Relaxed structures from a DFT study of interstitial O in amorphous In-Ga-Zn oxide (In:Ga:Zn = 3:1:1)

They can include metastable forms and reference structures, such as a clean host or a free molecule. Learned potentials proposed many of the starting structures, and made any amorphous part.

A periodic cell (Ga14In42O99Zn14, charge -2), relaxed in HSE06:
169
Lattice="13.0419 0 0 0 13.0419 0 0 0 13.0419" pbc="T T T"
O 3.053 4.224 0.086
In 7.906 12.588 0.138
O 1.696 6.893 0.2
In 6.927 9.612 0.383
O 9.887 12.158 0.552
O 9.114 9.44 0.712
O 11.368 1.35 0.849
In 5.026 4.484 0.779
In 12.91 5.963 0.847
O 4.995 6.598 0.822
O 11.327 4.445 0.919
In 3.313 8.161 0.893
O 7.421 4.544 0.977
O 5.633 2.474 1.111
O 6.354 11.509 1.101
O 1.428 2.303 1.151
Ga 9.469 4.814 1.241
In 1.465 11.141 1.326
In 12.521 2.832 1.718
O 3.929 0.471 1.833
O 8.098 0.99 1.797
In 6.974 6.78 1.846
Ga 7.45 2.807 1.905
Zn 2.347 3.93 1.969
O 9.175 6.505 2.043
In 9.846 10.697 2.149
O 3.294 10.357 2.16
O 9.275 3.345 2.405
O 0.593 4.547 2.437
O 6.801 8.785 2.41
Zn 2.141 1.047 2.507
In 4.857 11.72 2.468
O 0.904 12.753 2.523
In 10.107 1.126 2.57
O 4.052 4.283 2.713
O 12.788 7.03 2.705
O 3.201 7.514 2.825
O 0.258 10.29 2.889
In 4.76 2.051 3.221
O 10.864 12.25 3.272
O 10.444 9.15 3.432
O 8.273 11.358 3.442
Zn 7.49 0.217 3.639
O 11.615 2.321 3.569
O 6.653 2.753 3.599
O 6.314 5.915 3.601
Zn 9.702 7.387 3.609
O 5.619 0.121 3.822
Ga 0.098 5.642 3.845
In 12.427 8.75 3.754
In 3.447 9.243 3.921
O 2.895 1.92 4.004
In 4.227 6.022 3.957
In 12.834 12.012 4.032
In 7.124 9.773 4.223
Zn 10.333 3.762 4.264
O 5.117 10.496 4.263
O 9.078 0.848 4.617
O 11.526 5.293 4.63
In 6.707 4.307 4.962
O 1.513 5.764 5.05
In 9.786 11.93 5.224
O 8.725 4.066 5.287
O 1.973 9.668 5.309
Zn 12.396 2.017 5.42
O 3.757 7.604 5.359
Zn 4.969 12.13 5.437
O 4.772 4.731 5.536
O 9.559 7.316 5.523
O 12.767 7.9 5.582
O 0.392 0.299 5.656
O 3.097 12.401 5.721
O 0.99 2.908 5.774
O 6.736 8.458 5.772
O 11.734 11.363 5.795
In 2.405 1.329 6.014
O 8.494 10.482 5.97
In 1.761 7.682 6.068
Zn 8.734 5.712 6.293
O 10.932 2.676 6.441
Ga 1.188 4.544 6.431
In 11.4 6.582 6.368
In 9.013 1.896 6.529
O 4.343 2.156 6.484
Zn 4.992 8.559 6.487
Zn 8.516 8.656 6.601
Ga 2.569 10.892 6.578
O 6.295 12.776 6.596
O 7.034 2.534 6.864
Ga 4.233 3.931 7.066
Ga 12.805 12.251 7.059
O 7.04 5.57 7.154
O 4.185 10.272 7.242
Ga 5.728 1.293 7.325
Zn 7.677 11.671 7.298
O 9.288 12.897 7.264
O 12.814 5.279 7.39
O 2.56 4.412 7.601
O 10.117 5.472 7.631
O 1.07 11.054 7.623
O 1.724 7.407 8.08
O 2.417 1.234 8.218
In 11.225 3.679 8.331
O 4.689 7.774 8.287
O 8.391 8.078 8.432
O 12.05 0.074 8.468
In 7.317 3.935 8.484
O 11.451 7.795 8.521
O 9.156 2.904 8.584
O 5.187 4.087 8.625
In 6.583 6.978 8.653
Zn 1.866 2.998 8.846
O 13.031 2.756 8.9
O 6.937 10.909 8.923
O 5.399 0.917 9.111
In 13.01 6.487 9.077
In 4.967 9.925 9.183
In 10.187 12.524 9.224
O 9.981 10.486 9.293
In 9.727 6.589 9.395
Ga 3.044 7.626 9.364
Zn 1.289 10.362 9.445
In 3.432 0.211 9.666
Ga 11.18 9.194 9.74
O 7.847 5.689 9.882
Ga 12.423 1.311 9.959
O 11.371 5.333 10.009
O 2.988 9.398 9.954
In 8.175 9.588 10.123
O 8.577 0.39 10.191
O 1.801 12.043 10.209
O 10.973 2.495 10.322
O 6.316 8.467 10.251
In 6.604 12.56 10.292
Ga 8.976 2.194 10.391
O 7.078 2.989 10.379
O 12.814 9.565 10.426
O 4.633 11.61 10.448
In 4.863 3.285 10.497
O 2.675 3.836 10.452
O 1.171 7.001 10.588
O 3.821 6.693 10.754
O 9.848 8.271 10.808
O 11.383 12.987 10.966
O 0.697 1.26 11.34
O 3.754 1.64 11.387
In 11.178 4.109 11.748
In 2.285 5.576 11.662
O 7.569 10.886 11.706
In 7.724 4.58 11.768
O 5.631 4.847 11.785
In 5.519 7.229 11.842
Zn 3.512 10.518 11.834
Ga 1.22 12.581 11.825
O 9.206 3.116 12.005
In 0.493 8.408 12.035
O 6.465 0.52 12.106
In 1.83 2.766 12.134
O 0.304 4.415 12.251
O 9.524 5.628 12.491
O 4.768 9.134 12.715
O 7.38 7.549 12.849
O 2.79 12.213 12.799
Ga 11.416 12.885 12.793
O 11.874 7.534 12.924
In 9.724 7.684 12.904
O 1.917 9.583 12.942
O 12.99 11.871 12.947
In 4.665 0.749 13.016
